Relaxed structures: I4/mcm CuAl2(211) on I4/mmm Hf3Te2(001)

3 cells of CuAl2(211) on 8 of Hf3Te2(001), with [11-3] along [2-10]; the film is strained by +1.0% and −2.7% in the plane and +1.1% along its normal. The learned potential PET-MAD placed the film on the substrate, for up to three pairs of terminations. DFT then relaxed up to 6 Å on each side of the interface, with the rest of the substrate held and the rest of the film rigid, and the same atoms of each slab alone.

The interface (60 Al, 30 Cu, 48 Hf and 32 Te atoms), relaxed in r2SCAN+rVV10:
170
Lattice="3.6801 7.3601 0 -11.0402 7.3601 0 0 0 43.2" pbc="T T F"
Te -1.835 1.838 7.606
Te -5.515 5.519 7.606
Te -1.835 5.519 7.606
Te 1.845 5.519 7.606
Te -9.195 9.198 7.606
Te -5.515 9.198 7.606
Te -1.835 9.198 7.606
Te -5.515 12.879 7.606
Hf -3.678 3.678 8.927
Hf 0.002 3.678 8.927
Hf -11.038 7.358 8.927
Hf -7.358 7.358 8.927
Hf -3.678 7.358 8.927
Hf 0.002 7.358 8.927
Hf -7.358 11.038 8.927
Hf -3.678 11.038 8.927
Hf -1.838 1.838 10.611
Hf -5.518 5.518 10.611
Hf -1.838 5.518 10.611
Hf 1.842 5.518 10.611
Hf -9.198 9.198 10.611
Hf -5.518 9.198 10.611
Hf -1.838 9.198 10.611
Hf -5.518 12.878 10.611
Hf 0 0 12.311
Hf -3.68 3.68 12.311
Hf 0 3.68 12.311
Hf -7.36 7.36 12.311
Hf -3.68 7.36 12.311
Hf 0 7.36 12.311
Hf -7.36 11.04 12.311
Hf -3.68 11.04 12.311
Te -1.84 1.84 13.626
Te -5.52 5.52 13.626
Te -1.84 5.52 13.626
Te 1.84 5.52 13.626
Te -9.2 9.2 13.626
Te -5.52 9.2 13.626
Te -1.84 9.2 13.626
Te -5.52 12.88 13.626
Te 0 0 16.709
Te -3.68 3.68 16.709
Te 0 3.68 16.709
Te -7.36 7.36 16.709
Te -3.68 7.36 16.709
Te 0 7.36 16.709
Te -7.36 11.04 16.709
Te -3.68 11.04 16.709
Hf -1.84 1.84 18.024
Hf -5.52 5.52 18.024
Hf -1.84 5.52 18.024
Hf 1.84 5.52 18.024
Hf -9.2 9.2 18.024
Hf -5.52 9.2 18.024
Hf -1.84 9.2 18.024
Hf -5.52 12.88 18.024
Hf -0.004 0.009 19.724
Hf -3.674 3.69 19.725
Hf -0.008 3.696 19.734
Hf -7.361 7.377 19.73
Hf -3.675 7.362 19.744
Hf -0.002 7.361 19.737
Hf -7.354 11.038 19.729
Hf -3.683 11.039 19.723
Hf -1.839 1.849 21.419
Hf -5.519 5.541 21.419
Hf 1.836 5.529 21.443
Hf -9.202 9.212 21.411
Hf -1.845 9.201 21.421
Hf -5.523 12.888 21.394
Hf -1.835 5.526 21.455
Hf -5.517 9.194 21.463
Te -3.691 3.689 22.743
Te -11.021 7.369 22.749
Te -3.675 11.056 22.746
Te -0.002 3.681 22.791
Te -7.391 7.358 22.773
Te -3.675 7.356 22.817
Te 0.002 7.376 22.797
Te -7.354 11.041 22.764
Cu -1.821 4.193 25.169
Cu -7.913 11.562 25.252
Cu -3.066 11.566 25.253
Al -10.521 8.226 25.605
Al -0.661 8.215 25.582
Al -7.816 6.415 25.745
Al -2.927 6.377 25.727
Al -5.576 8.319 25.652
Al -4.229 3.743 25.79
Al 0.714 3.73 25.777
Al 1.981 6.299 25.858
Al -5.42 11.115 25.909
Al -1.867 1.937 26.128
Al -8.025 9.32 26.148
Al -3.034 9.306 26.158
Cu -0.502 5.847 26.337
Cu -5.391 5.894 26.294
Cu -6.597 13.241 26.358
Cu -9.085 7.544 27.608
Cu -4.17 7.537 27.592
Cu 0.704 7.538 27.601
Al -1.737 4.184 27.749
Al -7.853 11.571 27.79
Al -2.949 11.565 27.775
Al 0.752 2.36 28.138
Al -0.469 9.723 28.132
Al -6.622 7.083 28.226
Al -1.728 7.073 28.227
Al -5.365 9.688 28.195
Al 3.192 7.104 28.252
Al -4.135 5.229 28.522
Al 0.761 5.228 28.535
Al -5.352 12.594 28.551
Cu -1.709 1.882 28.724
Cu -7.844 9.243 28.742
Cu -2.916 9.238 28.744
Cu -0.5 3.54 29.967
Cu -6.635 10.903 29.973
Cu -1.72 10.903 29.969
Al -9.09 7.544 30.175
Al -4.182 7.541 30.162
Al 0.721 7.542 30.165
Al -6.621 5.652 30.532
Al -1.715 5.652 30.532
Al -7.848 13.013 30.532
Al -2.938 3.086 30.614
Al -9.072 10.446 30.614
Al -4.165 10.446 30.614
Al -0.444 1.2 30.92
Al -6.577 8.56 30.92
Al -1.67 8.56 30.92
Cu -4.152 5.21 31.137
Cu 0.754 5.21 31.137
Cu -5.379 12.571 31.137
Cu -7.829 6.882 32.34
Cu -2.922 6.882 32.34
Cu 1.984 6.882 32.34
Al -0.511 3.54 32.564
Al -6.645 10.9 32.564
Al -1.738 10.9 32.564
Al -9.05 9.003 32.858
Al -4.143 9.003 32.858
Al 0.764 9.003 32.858
Al -5.381 6.415 32.958
Al -0.475 6.415 32.958
Al -6.608 13.775 32.958
Al -2.913 4.552 33.252
Al 1.994 4.552 33.252
Al -4.139 11.912 33.252
Cu -0.44 1.234 33.458
Cu -6.574 8.594 33.458
Cu -1.667 8.594 33.458
Cu -4.125 2.908 34.762
Cu 0.781 2.908 34.762
Cu -5.352 10.268 34.762
Al -7.609 6.815 34.957
Al -2.702 6.815 34.957
Al 2.204 6.815 34.957
Al -1.669 2.43 35.25
Al -7.803 9.79 35.25
Al -2.896 9.79 35.25
Al -5.209 5.099 35.353
Al -0.303 5.099 35.353
Al -10.04 7.901 35.408
Al -5.134 7.901 35.408
Al -0.227 7.901 35.408
Al -6.436 12.459 35.353
Cu -2.711 4.568 35.771
Cu 2.196 4.568 35.771
Cu -3.938 11.928 35.771

The strained slab of I4/mcm CuAl2(211) alone (60 Al and 30 Cu atoms), relaxed in r2SCAN+rVV10:
90
Lattice="3.6801 7.3601 0 -11.0402 7.3601 0 0 0 24" pbc="T T F"
Cu -1.895 4.303 6.76
Cu -8.029 11.663 6.76
Cu -3.122 11.662 6.76
Al 0.485 0.98 7.111
Al -5.648 8.34 7.111
Al -0.741 8.339 7.111
Al -4.292 3.793 7.208
Al 0.615 3.793 7.209
Al -7.845 6.458 7.25
Al -2.938 6.459 7.25
Al 1.968 6.46 7.249
Al -5.518 11.154 7.209
Al -1.92 2.047 7.54
Al -8.053 9.408 7.54
Al -3.146 9.407 7.54
Cu -5.405 5.962 7.742
Cu -0.499 5.961 7.743
Cu -6.632 13.322 7.743
Cu -9.105 7.622 9.051
Cu -4.198 7.622 9.051
Cu 0.709 7.622 9.051
Al -1.716 4.286 9.254
Al -7.849 11.646 9.254
Al -2.942 11.646 9.254
Al 0.751 2.451 9.57
Al -5.383 9.811 9.57
Al -0.476 9.811 9.569
Al -6.637 7.169 9.689
Al -1.73 7.169 9.689
Al 3.176 7.169 9.689
Al -4.131 5.314 9.971
Al 0.775 5.314 9.971
Al -5.358 12.675 9.971
Cu -1.71 1.962 10.173
Cu -7.843 9.322 10.173
Cu -2.936 9.322 10.173
Cu -5.397 3.613 11.414
Cu -0.49 3.613 11.414
Cu -6.624 10.973 11.414
Al -9.087 7.623 11.614
Al -4.18 7.623 11.614
Al 0.727 7.623 11.614
Al -2.933 3.164 12.049
Al -6.616 5.73 11.967
Al -1.71 5.73 11.967
Al -9.067 10.524 12.049
Al -4.16 10.524 12.049
Al -7.843 13.09 11.967
Al -0.439 1.278 12.355
Al -6.572 8.638 12.355
Al -1.665 8.638 12.355
Cu -4.147 5.288 12.571
Cu 0.759 5.288 12.571
Cu -5.374 12.649 12.571
Cu -7.824 6.96 13.775
Cu -2.917 6.96 13.775
Cu 1.989 6.96 13.775
Al -5.413 3.618 13.998
Al -0.506 3.618 13.998
Al -6.64 10.978 13.998
Al -9.044 9.081 14.292
Al -4.138 9.081 14.292
Al 0.769 9.081 14.292
Al -5.376 6.492 14.393
Al -0.47 6.492 14.393
Al -6.603 13.852 14.393
Al -2.908 4.63 14.687
Al 1.999 4.63 14.687
Al -4.134 11.99 14.687
Cu -0.435 1.312 14.892
Cu -6.569 8.672 14.892
Cu -1.662 8.672 14.892
Cu -4.12 2.986 16.196
Cu 0.786 2.986 16.196
Cu -5.347 10.346 16.196
Al -7.604 6.893 16.391
Al -2.697 6.893 16.391
Al 2.209 6.893 16.391
Al -1.665 2.508 16.684
Al -7.798 9.868 16.684
Al -2.891 9.868 16.684
Al -5.204 5.176 16.788
Al -0.298 5.176 16.788
Al -10.036 7.979 16.842
Al -5.129 7.979 16.842
Al -0.222 7.979 16.842
Al -6.431 12.537 16.788
Cu -2.706 4.645 17.206
Cu 2.201 4.645 17.206
Cu -3.933 12.005 17.206
